Relaxed structures from a DFT study of an O vacancy near the interface of amorphous HfO2 on amorphous Al2O3

They can include metastable forms and reference structures, such as a clean host or a free molecule. Learned potentials proposed many of the starting structures, and made any amorphous part.

A periodic cell (Al104Hf80O315), relaxed in HSE06:
499
Lattice="11 11 0 -11 11 0 0 0 23.3476" pbc="T T T"
Al 3.333 7.245 0.018
Al -3.258 16.686 0.018
Al 3.295 18.242 0.011
Al 1.452 2.013 0.149
O 0.796 4.56 0.132
O 0.748 15.571 0.132
Hf 0.061 6.593 0.221
Hf -0.024 17.617 0.174
Hf 1.207 9.57 0.357
Hf 4.722 13.31 0.419
O -1.304 3.083 0.531
O 3.79 5.563 0.549
Hf -9.667 9.752 0.524
O 2.416 11.233 0.519
O -8.67 11.506 0.546
Hf -6.237 13.292 0.468
O -1.272 14.019 0.537
O 3.724 16.529 0.545
O 7.051 7.218 0.648
O -3.878 7.276 0.604
Hf -2.793 12.821 0.797
Hf 8.197 12.817 0.777
Hf -6.384 9.999 0.967
Hf 4.518 10.044 0.993
Hf -2.904 8.935 1.099
Hf 8.019 8.919 1.093
O 1.689 18.751 1.132
O 1.738 7.662 1.155
O -0.951 8.214 1.163
O -1.063 19.145 1.192
O -6.566 7.84 1.343
O 4.416 7.902 1.353
O -2.406 10.966 1.473
O 8.562 10.962 1.465
O -3.526 5.004 1.58
O -3.567 15.964 1.627
O 1.039 12.995 1.698
Hf -5.649 5.84 1.846
O 6.295 9.837 1.844
Hf 5.381 5.857 1.862
O -4.656 9.792 1.871
O 5.064 14.775 1.937
O -0.793 5.649 2.005
O -6.524 12.083 2.022
O 4.417 12.162 1.987
O -5.93 14.755 1.961
O -0.883 16.602 2.024
Hf 0.079 3.829 2.171
Hf 0.072 14.818 2.159
O -7.84 9.931 2.336
O 0.84 9.908 2.344
O 0.652 21.077 2.396
O 3.387 9.975 2.635
O -3.899 12.77 2.609
O 7.072 12.774 2.589
Hf -8.584 11.842 2.791
Hf 2.366 11.778 2.769
Hf 2.895 18.98 3.024
O 1.653 4.382 3.088
Hf 2.914 8.021 3.063
O 1.63 15.472 3.077
Hf -0.376 19.438 3.137
Hf -0.319 8.356 3.152
O -2.519 9.045 3.183
O 8.431 9.06 3.183
Hf -2.572 5.275 3.318
O 3.911 6.299 3.32
Hf -2.544 16.28 3.336
O 3.905 17.276 3.326
Hf -3.564 10.911 3.396
Hf 7.398 10.914 3.377
O -1.437 3.505 3.536
O -4.389 6.479 3.49
O -4.388 17.484 3.516
O -1.436 14.494 3.558
O 1.203 7.202 3.691
Hf -5.625 13.683 3.688
Hf 5.325 13.651 3.651
O 1.165 18.299 3.687
O 3.517 12.85 4.139
O -1.564 6.96 4.18
O -7.44 12.858 4.151
O -1.569 17.997 4.187
O -3.889 3.976 4.325
O -9.701 11.959 4.444
O -3.895 14.962 4.355
O -1.982 11.577 4.487
O 8.991 11.592 4.475
O 1.3 11.87 4.47
Hf 2.635 5.186 4.624
O 4.546 15.237 4.623
O -6.458 15.264 4.616
Hf 2.641 16.135 4.631
Hf -3.511 7.937 4.738
Hf 7.483 7.947 4.752
O -7.674 8.738 4.779
O -4.578 9.773 4.764
O 6.391 9.77 4.76
O 3.263 8.562 4.932
O -0.205 9.157 4.986
O -0.246 20.189 5.008
O -4.489 12.553 5.149
O 6.478 12.574 5.135
Hf -2.562 13.521 5.068
Hf 8.412 13.526 5.056
Hf -0.195 11.104 5.5
Hf 10.804 11.142 5.464
O 1.955 3.543 5.605
O 1.929 14.509 5.59
Hf -5.269 5.573 5.653
Hf -5.262 16.575 5.657
O -3.242 6.054 5.759
O -3.231 17.048 5.755
O -5.221 7.603 5.857
O 5.789 7.601 5.893
Hf -6.318 9.31 6.021
Hf 4.667 9.292 6.034
O 1.342 17.059 6.035
O 1.337 6.069 6.052
Hf -0.47 7.192 6.1
O -6.783 11.291 6.103
O 4.204 11.276 6.091
Hf 2.653 12.63 6.118
Hf -8.33 12.661 6.125
O -0.927 16.084 6.125
Hf -0.456 18.194 6.069
O -0.698 2.104 6.183
O -0.929 5.103 6.15
O -2.391 8.6 6.23
O -0.687 13.082 6.198
O 8.592 8.595 6.255
O 3.82 16.929 6.433
O 3.822 5.902 6.453
O -9.564 11.037 6.809
O 1.436 11.018 6.846
O -2.88 3.189 6.913
O -2.872 14.173 6.925
Hf 0.654 4.141 7.024
O -6.617 13.824 7.012
O 4.366 13.822 7.018
Hf 0.646 15.127 7.018
Hf 5.672 12.248 7.194
Hf -5.308 12.25 7.2
O 0.923 8.211 7.33
O 0.941 19.219 7.304
O -1.076 10.62 7.413
O 9.92 10.649 7.393
O -4.72 5.016 7.526
Hf -2.562 5.119 7.495
O -3.239 11.817 7.522
O 7.748 11.838 7.497
O -4.705 16.013 7.528
Hf -2.551 16.115 7.485
Hf -3.051 9.831 7.586
Hf 7.942 9.851 7.582
Hf 2.56 6.966 7.663
O -5.092 10.128 7.693
O 5.9 10.133 7.697
Hf 2.552 17.959 7.671
O 1.617 2.432 7.842
O -7.293 8.705 7.806
O 3.711 8.705 7.84
O 1.615 13.425 7.842
O -1.404 6.933 7.873
O -1.37 17.915 7.857
Hf -1.553 1.808 8.083
Hf -1.547 12.799 8.097
Hf 0.657 20.953 8.347
O -0.914 3.814 8.428
O 1.521 5.341 8.407
Hf 0.659 9.939 8.384
O -0.913 14.81 8.426
O 1.525 16.323 8.396
Hf -6.086 15.034 8.645
Hf 4.907 15.026 8.649
O -7.112 11.799 8.688
O 3.879 11.793 8.677
O 6.019 13.347 8.943
O -4.972 13.352 8.943
O 4.143 5.894 9.312
O 4.135 16.893 9.306
O 0.009 0.816 9.371
O -2.604 9.235 9.379
O 8.4 9.243 9.369
Hf -6.712 9.925 9.411
Hf 4.29 9.931 9.427
O 0.006 11.807 9.381
O -2.613 5.481 9.543
O -2.606 16.486 9.533
Hf -8.777 12.659 9.628
Hf 2.225 12.658 9.624
O 3.205 3.51 9.679
O -8.867 10.343 9.732
O 3.201 14.511 9.692
O 2.136 10.341 9.757
Hf -1.564 7.331 9.88
O 2.259 7.308 9.931
O 0.008 8.675 9.93
Hf -1.56 18.334 9.857
O 2.241 18.304 9.909
O 0.006 19.689 9.9
O -2.108 2.18 9.994
O -5.209 8.454 10.008
O 5.794 8.459 10.019
O -2.102 13.18 10.004
Hf 2.218 5.228 10.29
Hf 2.203 16.228 10.29
O -5.158 10.934 10.442
O 5.854 10.94 10.439
Hf -1.405 4.059 10.529
Hf -1.404 15.06 10.525
O 0.807 3.804 10.576
O 0.8 14.793 10.561
O -5.381 14.976 10.791
O 5.626 14.979 10.794
Hf -6.458 7.138 10.868
Hf 4.539 7.145 10.874
Hf -5.417 12.882 10.882
Hf 5.597 12.885 10.89
O -0.484 6.044 11.027
O -0.472 17.049 11.006
Hf -3.754 9.597 11.073
Hf 7.255 9.6 11.068
O -7.368 8.952 11.219
O 3.644 8.96 11.24
Hf -0.806 0.855 11.299
Hf -0.805 11.855 11.31
O -7.299 12.504 11.266
O 3.714 12.494 11.26
Hf 1.519 19.891 11.342
Hf 1.531 8.889 11.366
O -2.626 7.865 11.503
O -2.62 18.865 11.488
O 1.28 1.452 11.593
O 1.286 12.45 11.591
O -2.755 11.267 11.76
O 8.245 11.278 11.763
O -2.752 4.428 12.048
O 3.215 5.947 12.012
O -4.856 6.489 12.018
O 6.146 6.489 12.015
O -2.761 15.419 12.035
Al -4.486 15.748 12.048
O 3.214 16.956 12.002
O -0.83 2.711 12.114
Al -4.478 4.748 12.056
O -0.011 10.114 12.105
O -0.824 13.713 12.123
O -0.017 21.115 12.097
Al 0.873 3.182 12.241
Al 0.879 14.18 12.229
Al -8.272 12.207 12.746
Al 2.737 12.207 12.74
O -4.546 13.051 12.698
O 6.46 13.071 12.709
Al -0.255 6.264 12.782
O 1.114 7.438 12.832
Al -0.253 17.267 12.764
O 1.112 18.448 12.813
Al -3.518 7.315 12.979
O -4.171 9.078 12.998
O 6.845 9.082 12.995
Al -3.51 18.316 12.966
O 0.637 4.769 13.126
O 0.658 15.78 13.093
O 2.127 10.449 13.214
O -8.884 10.458 13.223
Al -2.897 12.306 13.325
Al 8.111 12.32 13.328
O 2.227 2.9 13.382
O 2.237 13.904 13.366
O -1.934 17.313 13.545
O -1.935 6.323 13.571
Al 2.737 6.593 13.634
Al 2.735 17.604 13.622
O -6.767 11.632 13.658
O 4.238 11.643 13.666
O -1.181 11.724 13.662
O 9.823 11.733 13.667
O -4.419 4.598 13.848
O -4.433 15.575 13.835
Al 0.334 10.658 13.87
Al 0.327 21.661 13.872
Al -2.633 4.533 13.97
O -7.476 8.194 13.996
O 3.529 8.186 13.998
Al -2.642 15.52 13.95
Al -5.384 12.523 14.197
Al 5.62 12.538 14.21
O -2.376 2.798 14.29
Al -7.439 10.013 14.271
Al 3.569 10.009 14.267
O -2.39 13.785 14.281
O 4.364 5.859 14.481
O -3.99 11.447 14.522
O 7.014 11.458 14.521
O 4.366 16.87 14.475
Al 1.507 4.074 14.698
O -4.257 7.297 14.74
O 6.743 7.292 14.724
Al -4.181 9.681 14.669
Al 6.822 9.693 14.662
Al 1.511 15.08 14.673
O 0.848 1.185 14.902
Al -0.792 2.103 14.914
O 0.853 12.184 14.882
Al -0.794 13.098 14.893
Al -6.121 7.533 15.02
Al 4.884 7.524 15.017
O 1.945 5.824 15.083
Al -5.626 15.595 15.111
Al 5.383 15.62 15.119
O 1.942 16.829 15.061
O -0.192 9.617 15.201
O -0.2 20.62 15.202
O -5.839 9.489 15.291
O 5.166 9.487 15.288
O -0.189 14.792 15.306
O -0.183 3.794 15.357
O -5.795 13.789 15.373
O 5.22 13.819 15.376
O -2.782 9.152 15.614
O 8.21 9.161 15.619
O -2.587 5.189 15.803
O -7.953 10.796 15.788
O 3.045 10.791 15.779
O -2.6 16.177 15.77
Al -2.801 7.276 15.886
Al -2.816 18.284 15.877
O 2.384 3.181 16.009
Al 2.179 12.334 16.035
O 2.383 14.184 15.983
Al -8.829 12.331 16.056
O -1.027 7.059 16.212
O -1.044 18.059 16.181
Al -1.686 10.392 16.338
Al 9.309 10.399 16.346
O -1.373 12.187 16.3
O 9.616 12.195 16.312
Al -0.765 5.167 16.448
Al -0.791 16.153 16.402
Al 0.044 8.439 16.496
Al 0.029 19.435 16.493
O -6.69 7.346 16.682
O 4.297 7.34 16.681
Al 2.265 6.243 16.818
Al 2.231 17.236 16.801
O -5.163 15.852 16.858
O 5.836 15.88 16.877
Al -6.683 10.296 17.011
Al 4.333 10.32 16.999
O 1.611 7.911 17.148
Al -5.519 13.391 17.145
Al 5.492 13.423 17.148
O 1.595 18.9 17.152
Al -3.382 4.656 17.334
O -5.73 11.722 17.316
O 5.274 11.752 17.268
O -3.773 13.806 17.331
Al -3.376 15.597 17.293
O 0.69 16.466 17.308
O 0.72 5.481 17.364
O 7.239 13.847 17.363
O -3.651 7.153 17.484
Al -2.5 12.628 17.546
O -3.679 18.154 17.459
O -0.648 9.694 17.621
O -2.995 10.95 17.596
O 7.999 10.959 17.602
Al 8.491 12.637 17.561
O -0.651 20.696 17.622
O 2.469 12.549 17.743
Al 2.524 3.377 17.802
Al -5.39 7.624 17.811
Al 5.595 7.632 17.81
O -8.542 12.538 17.765
Al 2.521 14.384 17.774
O -1.415 4.372 17.95
O 3.186 5.167 17.903
O -1.446 15.301 17.883
O 3.17 16.173 17.876
O -5.488 9.34 18.029
O 5.52 9.354 18.028
O -8.073 10.06 18.212
O 2.951 10.086 18.205
Al 4.905 4.97 18.437
O -6.601 14.16 18.412
O 4.393 14.177 18.41
Al 4.876 15.99 18.441
Al 2.102 8.673 18.669
Al -4.134 10.242 18.694
Al 6.893 10.221 18.71
Al 2.081 19.644 18.691
O 1.146 14.54 18.928
O 1.167 3.528 18.99
Al 0.155 5.027 19.043
Al 0.115 16.033 18.983
O -3.412 16.072 19.022
O -1.873 2.04 19.125
O -3.392 5.116 19.071
O -1.884 13.023 19.118
O -5.701 6.588 19.173
O 5.309 6.575 19.163
Al -0.311 10.384 19.224
Al -3.018 17.905 19.212
Al -0.31 21.362 19.241
Al -3.004 6.959 19.269
Al -8.317 11.506 19.264
Al 2.669 11.531 19.251
O -1.278 17.719 19.296
O -1.286 6.871 19.504
O -3.364 8.849 19.503
O 7.664 8.81 19.481
Al -2.185 3.826 19.581
O -10.144 11.613 19.605
O 0.842 11.648 19.563
Al -2.191 14.81 19.56
O 0.668 8.991 19.662
O 0.619 19.931 19.663
O 3.05 7.945 19.928
O 1.126 17.232 19.889
O 1.109 6.255 19.968
O 3.037 18.956 19.968
O -4.296 11.433 20.075
O 6.701 11.432 20.075
Al 0.978 13.331 20.201
Al 1.018 2.289 20.254
O 9.391 10.739 20.34
O -8.232 13.001 20.298
O 2.734 13.029 20.28
O -5.636 15.433 20.26
O 5.337 15.454 20.27
Al -0.09 18.449 20.317
Al -0.01 7.558 20.438
O -1.563 10.762 20.377
Al -7.02 14.231 20.403
Al 3.953 14.248 20.406
O -7.192 10.665 20.521
O 3.762 10.683 20.535
Al -2.737 12.268 20.521
Al 8.269 12.269 20.52
O -0.741 15.195 20.527
O -0.745 4.212 20.559
Al 2.694 6.35 20.759
O -3.165 14.028 20.847
O 7.826 14.029 20.847
Al 2.655 17.355 20.778
Al -5.302 6.109 20.985
Al 5.706 6.085 20.979
O -3.746 6.977 21.001
O -3.731 17.933 20.957
O 3.009 4.588 21.116
Al -7.011 8.925 21.147
Al 3.966 8.925 21.12
O 2.975 15.589 21.14
Al -3.751 8.715 21.213
Al 7.214 8.667 21.176
Al -5.701 11.326 21.243
Al 5.284 11.316 21.234
O -5.926 13.259 21.439
O 5.054 13.271 21.426
O -5.321 9.397 21.537
O 5.652 9.385 21.456
Al -4.605 14.496 21.636
Al 6.385 14.505 21.628
O -6.678 7.021 21.725
O 4.333 7.012 21.701
O 0.5 13.435 21.926
O 0.53 2.448 21.974
O -0.348 18.759 21.984
O 0.029 8.079 22.145
Al 9.472 10.512 22.079
Al -1.464 10.611 22.119
O -2.52 12.003 22.296
O 8.535 11.995 22.288
Al -0.615 3.895 22.365
O -4.623 5.107 22.412
O 1.971 6.424 22.419
O -2.621 9.306 22.443
O 8.253 9.294 22.446
Al -0.635 14.876 22.365
O -4.641 16.094 22.416
O 1.925 17.459 22.419
O -1.554 5.543 22.734
O 3.138 9.026 22.775
O -7.805 9.086 22.814
O -1.628 16.421 22.767
O 0.006 21.545 22.778
Al 2.572 4.704 22.895
O 0.051 10.935 22.882
Al 2.497 15.641 22.91
O -5.785 11.402 23.026
O 5.195 11.404 23.015
O 2.857 13.877 23.238
O 2.965 3.001 23.269
Al -3.229 5.745 23.317
Al 1.401 12.656 23.305
O -4.339 13.735 23.3
O 6.652 13.726 23.28

A periodic cell (Al104Hf80O315, charge -1, net moment 1 μB), relaxed in HSE06:
499
Lattice="11 11 0 -11 11 0 0 0 23.3476" pbc="T T T"
Al 3.334 7.248 0.015
O -4.452 13.69 0.017
Al -3.267 16.685 0.024
Al 3.287 18.234 0.007
O 0.79 4.578 0.116
O 0.733 15.569 0.128
Al 1.453 2.048 0.177
Hf 0.061 6.591 0.211
Hf -0.037 17.626 0.162
Hf 1.193 9.553 0.36
Hf 4.705 13.309 0.416
O -1.352 3.129 0.516
O 3.785 5.563 0.542
O 2.408 11.217 0.532
O -8.569 11.563 0.516
O -1.297 14.018 0.538
O 3.708 16.513 0.543
O 7.031 7.212 0.645
O -3.839 7.29 0.572
Hf -9.592 9.803 0.57
Hf -6.384 13.198 0.569
Hf 8.195 12.821 0.777
Hf -2.846 12.856 0.814
Hf -6.332 9.964 0.982
Hf 4.511 10.045 0.996
Hf -2.871 8.933 1.096
Hf 8.005 8.909 1.095
O 1.676 18.762 1.122
O 1.744 7.654 1.153
O -0.904 8.251 1.154
O -1.115 19.092 1.198
O -6.558 7.802 1.342
O 4.407 7.912 1.35
O -2.454 10.986 1.464
O 8.553 10.961 1.466
O -3.542 5.014 1.57
O -3.566 15.95 1.632
O 1.022 12.98 1.698
Hf -5.666 5.832 1.854
Hf 5.37 5.821 1.861
O -4.618 9.702 1.903
O 6.286 9.84 1.851
O 5.054 14.769 1.936
O -0.798 5.668 1.989
O 4.409 12.167 1.986
O -5.942 14.735 1.984
O -0.882 16.59 2.032
O -6.326 11.904 2.123
Hf 0.084 3.823 2.154
O -7.878 9.904 2.249
Hf 0.069 14.812 2.156
O 0.864 9.893 2.361
O 0.603 21.043 2.39
O 7.071 12.778 2.595
O 3.404 9.982 2.655
O -3.787 12.829 2.715
Hf 2.36 11.77 2.769
Hf -8.449 11.927 2.777
Hf 2.888 18.986 3.014
O 1.63 4.389 3.11
Hf 2.923 8.026 3.057
O 1.633 15.459 3.073
Hf -0.376 19.428 3.12
Hf -0.303 8.331 3.157
O -2.478 9.048 3.186
O 8.429 9.06 3.183
Hf -2.571 5.276 3.299
O 3.91 6.301 3.307
Hf -2.536 16.282 3.338
O 3.903 17.278 3.334
Hf -3.566 10.906 3.38
Hf 7.408 10.914 3.371
O -1.442 3.509 3.519
O -4.384 6.483 3.489
O -4.382 17.483 3.519
O -1.424 14.498 3.57
O 1.225 7.181 3.696
Hf 5.32 13.649 3.652
Hf -5.579 13.712 3.728
O 1.173 18.287 3.693
O 3.514 12.847 4.141
O -1.557 6.951 4.183
O -7.35 12.87 4.214
O -1.573 17.992 4.192
O -3.888 3.985 4.319
O -9.678 12.047 4.444
O -3.882 14.983 4.392
O -1.988 11.544 4.51
O 8.997 11.603 4.467
O 1.297 11.866 4.475
Hf 2.632 5.206 4.621
O 4.545 15.239 4.62
O -6.444 15.296 4.624
Hf 2.634 16.142 4.624
Hf -3.499 7.94 4.735
O -7.647 8.777 4.745
Hf 7.486 7.949 4.751
O -4.557 9.78 4.78
O 6.401 9.779 4.769
O 3.272 8.558 4.933
O -0.181 9.139 4.988
Hf 8.417 13.532 5.046
O -0.238 20.192 4.997
O 6.475 12.588 5.144
Hf -2.552 13.506 5.055
O -4.486 12.569 5.206
Hf -0.153 0.162 5.414
Hf -0.194 11.089 5.501
O 1.981 3.568 5.622
Hf -5.265 5.578 5.645
O 1.93 14.513 5.591
Hf -5.255 16.588 5.674
O -3.24 6.062 5.767
O -3.228 17.068 5.779
O -5.215 7.607 5.852
O 5.795 7.613 5.9
Hf -6.308 9.319 6.018
Hf 4.67 9.298 6.035
O 1.344 17.063 6.038
O 1.341 6.078 6.063
Hf -0.469 7.194 6.11
O -6.786 11.289 6.149
O 4.203 11.281 6.096
Hf 2.649 12.631 6.115
Hf -8.33 12.666 6.109
O -0.922 16.088 6.123
Hf -0.458 18.205 6.064
O -0.692 2.112 6.174
O -0.923 5.106 6.155
O -2.378 8.598 6.23
O -0.683 13.071 6.192
O -2.396 19.596 6.252
O 3.822 16.936 6.429
O 3.828 5.919 6.466
O -9.559 11.037 6.793
O -2.873 3.193 6.905
O 1.44 11.016 6.852
O -2.853 14.17 6.922
Hf 0.662 4.146 7.026
O -6.607 13.835 7.03
O 4.362 13.825 7.02
Hf 0.649 15.136 7.017
Hf -5.301 12.261 7.212
Hf 5.677 12.254 7.189
O 0.923 8.212 7.343
O 0.946 19.223 7.299
O -1.072 10.617 7.416
O 9.925 10.662 7.375
O -4.722 5.015 7.521
Hf -2.561 5.118 7.493
O 7.75 11.846 7.497
O -4.697 16.014 7.542
Hf -2.545 16.113 7.483
Hf -3.049 9.832 7.585
Hf 7.952 9.86 7.568
O -3.234 11.816 7.558
Hf 2.565 6.969 7.672
O -5.087 10.125 7.705
O 5.905 10.141 7.698
Hf 2.555 17.961 7.669
O 1.617 2.429 7.845
O -7.289 8.705 7.801
O 3.711 8.713 7.844
O 1.612 13.427 7.843
O -1.404 6.932 7.881
O -1.36 17.916 7.858
Hf -1.543 1.806 8.067
Hf -1.541 12.803 8.093
Hf 0.654 20.962 8.328
O -0.911 3.815 8.429
O 1.518 5.347 8.417
Hf 0.661 9.941 8.388
O -0.904 14.814 8.428
O 1.529 16.327 8.399
Hf 4.905 15.029 8.643
O -7.096 11.813 8.727
O 3.878 11.799 8.687
Hf -6.083 15.039 8.65
O 6.019 13.354 8.941
O -4.961 13.365 8.957
O 4.137 5.901 9.315
O 4.135 16.896 9.306
O 0.009 0.814 9.368
O -2.607 9.231 9.378
O 8.397 9.246 9.359
Hf -6.71 9.926 9.408
Hf 4.289 9.937 9.43
O 0.01 11.808 9.384
O -2.615 5.479 9.544
O -2.601 16.487 9.534
Hf -8.778 12.664 9.633
Hf 2.222 12.661 9.624
O 3.203 3.515 9.687
O -8.869 10.343 9.721
O 3.201 14.513 9.693
O 2.136 10.343 9.764
Hf -1.564 7.331 9.882
O 2.262 7.315 9.948
O 0.007 8.676 9.938
Hf -1.557 18.338 9.852
O 2.243 18.306 9.914
O 0.006 19.693 9.89
O -2.104 2.178 9.986
O -5.209 8.455 10.013
O 5.789 8.462 10.022
O -2.089 13.184 10.007
Hf 2.214 5.228 10.297
Hf 2.204 16.23 10.291
O 5.851 10.944 10.443
Hf -1.408 4.055 10.523
O -5.166 10.932 10.462
Hf -1.404 15.065 10.524
O 0.804 3.801 10.579
O 0.8 14.797 10.566
O -5.393 14.982 10.802
O 5.623 14.983 10.794
Hf -6.463 7.142 10.869
Hf 4.529 7.151 10.878
Hf -5.433 12.885 10.883
Hf 5.591 12.89 10.887
O -0.483 6.043 11.027
O -0.471 17.055 11.006
Hf -3.754 9.6 11.073
Hf 7.254 9.601 11.061
O -7.37 8.957 11.218
O 3.643 8.969 11.25
Hf -0.81 0.855 11.291
Hf -0.807 11.862 11.31
O -7.312 12.516 11.283
O 3.71 12.501 11.265
Hf 1.515 19.895 11.331
Hf 1.529 8.893 11.373
O -2.627 7.865 11.505
O -2.621 18.868 11.483
O 1.269 1.451 11.599
O 1.282 12.455 11.595
O -2.755 11.271 11.759
O 8.242 11.279 11.759
O -2.756 4.428 12.046
O 3.212 5.948 12.02
O -4.86 6.493 12.02
O 6.143 6.496 12.016
O -2.764 15.422 12.035
Al -4.49 15.755 12.049
O 3.213 16.955 12.005
O -0.839 2.71 12.114
Al -4.481 4.752 12.054
O -0.017 10.119 12.109
O -0.825 13.718 12.13
O -0.025 21.113 12.094
Al 0.863 3.181 12.244
Al 0.877 14.184 12.232
Al 2.732 12.21 12.742
O -4.555 13.049 12.698
O 6.455 13.07 12.706
Al -0.259 6.263 12.782
O 1.109 7.44 12.838
Al -8.284 12.208 12.755
Al -0.255 17.273 12.763
O 1.111 18.451 12.812
Al -3.52 7.318 12.98
O -4.169 9.081 13
O 6.845 9.086 12.992
Al -3.512 18.321 12.964
O 0.629 4.769 13.128
O 0.654 15.785 13.096
O -8.892 10.456 13.221
O 2.12 10.454 13.218
Al -2.906 12.309 13.323
Al 8.107 12.319 13.324
O 2.216 2.9 13.388
O 2.232 13.906 13.372
O -1.936 17.317 13.544
O -1.939 6.322 13.57
Al 2.732 6.595 13.641
Al 2.73 17.605 13.623
O -6.78 11.634 13.67
O 4.232 11.646 13.668
O -1.191 11.725 13.669
O 9.815 11.73 13.669
O -4.424 4.599 13.845
O -4.436 15.586 13.835
Al 0.325 10.662 13.874
Al -2.647 15.524 13.949
Al 0.319 21.657 13.868
Al -2.637 4.532 13.967
O -7.48 8.192 13.996
O 3.521 8.191 14.003
Al -5.393 12.526 14.201
Al 5.617 12.538 14.208
O -2.383 2.797 14.289
Al -7.449 10.011 14.272
Al 3.563 10.013 14.269
O -2.399 13.788 14.281
O 4.36 5.869 14.485
O -3.996 11.45 14.522
O 7.01 11.458 14.519
O 4.361 16.872 14.481
Al 1.5 4.071 14.703
O -4.26 7.298 14.74
O 6.738 7.301 14.724
Al -4.186 9.686 14.67
Al 6.819 9.693 14.66
Al 1.501 15.081 14.676
O 0.841 1.182 14.901
Al -0.8 2.099 14.914
O 0.844 12.186 14.887
Al -0.806 13.101 14.897
Al -6.124 7.535 15.023
Al 4.878 7.532 15.023
O 1.939 5.82 15.087
Al -5.629 15.606 15.113
Al 5.381 15.622 15.12
O 1.935 16.831 15.063
O -0.199 9.621 15.206
O -0.205 20.617 15.202
O -5.844 9.489 15.288
O 5.162 9.492 15.287
O -0.2 14.794 15.305
O -0.192 3.791 15.356
O -5.805 13.805 15.361
O 5.217 13.821 15.374
O -2.789 9.157 15.618
O 8.205 9.162 15.621
O -2.596 5.189 15.8
O -7.974 10.778 15.789
O 3.039 10.793 15.78
O -2.611 16.182 15.77
Al -2.808 7.279 15.889
Al -2.823 18.285 15.881
O 2.373 3.175 16.014
Al 2.172 12.335 16.037
O 2.373 14.186 15.986
Al -8.836 12.322 16.058
O -1.035 7.06 16.21
O -1.051 18.059 16.182
Al -1.695 10.399 16.345
Al 9.303 10.398 16.349
O -1.382 12.195 16.31
O 9.608 12.194 16.314
Al -0.777 5.163 16.445
Al -0.806 16.151 16.405
Al 0.033 8.442 16.5
Al 0.024 19.434 16.494
O -6.683 7.357 16.687
O 4.292 7.353 16.685
Al 2.248 6.237 16.823
Al 2.211 17.228 16.804
O -5.172 15.859 16.861
O 5.835 15.876 16.877
Al -6.686 10.292 17.006
Al 4.332 10.318 16.999
O 1.601 7.909 17.148
Al -5.535 13.4 17.132
Al 5.486 13.425 17.147
O 1.589 18.894 17.152
Al -3.381 4.648 17.336
O -5.752 11.732 17.267
O 5.266 11.755 17.262
O -3.788 13.808 17.32
Al -3.384 15.596 17.296
O 0.676 16.456 17.309
O 0.703 5.48 17.365
O 7.234 13.841 17.368
O -3.652 7.157 17.488
O -3.685 18.156 17.462
O -0.658 9.697 17.625
O -3.001 10.954 17.602
O 7.996 10.954 17.609
Al -2.517 12.635 17.553
Al 8.488 12.633 17.569
O -0.656 20.693 17.624
O 2.462 12.549 17.743
Al 2.516 3.368 17.81
Al -5.388 7.633 17.816
Al 5.588 7.63 17.818
O -8.551 12.528 17.765
Al 2.512 14.384 17.777
O -1.435 4.361 17.939
O 3.175 5.167 17.903
O -1.467 15.298 17.883
O 3.163 16.174 17.874
O -5.477 9.351 18.032
O 5.521 9.355 18.033
O -8.071 10.052 18.212
O 2.946 10.087 18.201
Al 4.896 4.965 18.448
O -6.61 14.16 18.403
O 4.384 14.179 18.406
Al 4.871 15.993 18.439
Al 2.097 8.675 18.665
Al -4.116 10.23 18.714
Al 6.898 10.213 18.722
Al 2.083 19.637 18.691
O 1.132 14.536 18.928
O 1.147 3.522 18.986
Al 0.147 5.03 19.047
Al 0.094 16.025 18.986
O -3.431 16.071 19.025
O -1.869 2.032 19.131
O -3.397 5.113 19.073
O -1.927 13.041 19.133
O -5.699 6.588 19.17
O 5.305 6.57 19.168
Al -0.319 10.388 19.23
Al 2.667 11.53 19.25
Al -3.027 17.901 19.216
Al -0.311 21.353 19.247
Al -3.003 6.953 19.271
Al -8.321 11.498 19.266
O -1.285 17.707 19.278
O -1.283 6.868 19.496
O -3.341 8.843 19.512
O 7.667 8.801 19.491
Al -2.193 3.82 19.581
O -10.147 11.603 19.605
O 0.839 11.648 19.561
Al -2.223 14.818 19.587
O 0.663 8.995 19.66
O 0.616 19.918 19.657
O 3.054 7.954 19.92
O 1.121 17.223 19.881
O 1.109 6.267 19.953
O 3.036 18.948 19.968
O -4.297 11.424 20.078
O 6.709 11.427 20.083
Al 0.975 13.329 20.204
Al 1.01 2.282 20.256
O -8.243 13.001 20.284
O 2.729 13.027 20.278
O -5.647 15.424 20.274
O 5.33 15.452 20.265
Al -0.1 18.437 20.303
Al -0.012 7.561 20.436
O 9.4 10.726 20.355
O -1.562 10.788 20.387
Al -7.027 14.223 20.415
Al 3.948 14.247 20.405
O -7.199 10.655 20.519
O 3.765 10.682 20.529
Al -2.761 12.283 20.541
Al 8.282 12.257 20.533
O -0.759 15.201 20.529
O -0.761 4.232 20.55
Al 2.696 6.361 20.741
O 7.823 14.018 20.848
Al 2.648 17.349 20.777
O -3.185 14.043 20.897
Al -5.303 6.105 20.983
Al 5.706 6.067 20.99
O -3.745 6.971 20.998
O -3.734 17.925 20.965
O 2.998 4.607 21.076
Al -7.01 8.92 21.15
Al 3.969 8.923 21.121
O 2.963 15.581 21.138
Al -3.741 8.709 21.224
Al 7.219 8.661 21.189
Al -5.714 11.331 21.247
Al 5.285 11.314 21.235
O -5.928 13.218 21.397
O 5.05 13.267 21.419
O -5.315 9.382 21.524
O 5.656 9.386 21.456
Al 6.383 14.496 21.628
O -6.682 7.003 21.722
O 4.337 7.017 21.698
Al -4.647 14.457 21.701
O 0.483 13.433 21.922
O 0.505 2.453 21.965
O -0.395 18.73 21.961
O 0.037 8.091 22.139
Al 9.504 10.502 22.1
Al -1.468 10.644 22.13
O -2.539 12.018 22.31
O 8.563 11.991 22.298
Al -0.623 3.899 22.356
O -4.621 5.1 22.404
O 1.974 6.435 22.403
O -2.604 9.318 22.44
Al -0.654 14.874 22.369
O -4.649 16.08 22.435
O 1.915 17.457 22.413
O 8.256 9.299 22.454
O -1.553 5.564 22.716
O 3.127 9.027 22.768
O -7.784 9.07 22.816
O -1.641 16.415 22.774
O 0.047 21.503 22.787
Al 2.57 4.718 22.862
O 0.053 10.958 22.897
Al 2.48 15.629 22.908
O -5.799 11.372 23.029
O 5.182 11.403 23.013
O 2.947 3.022 23.16
O 2.836 13.86 23.233
Al -3.226 5.746 23.305
Al 1.368 12.626 23.304
O 6.641 13.713 23.278
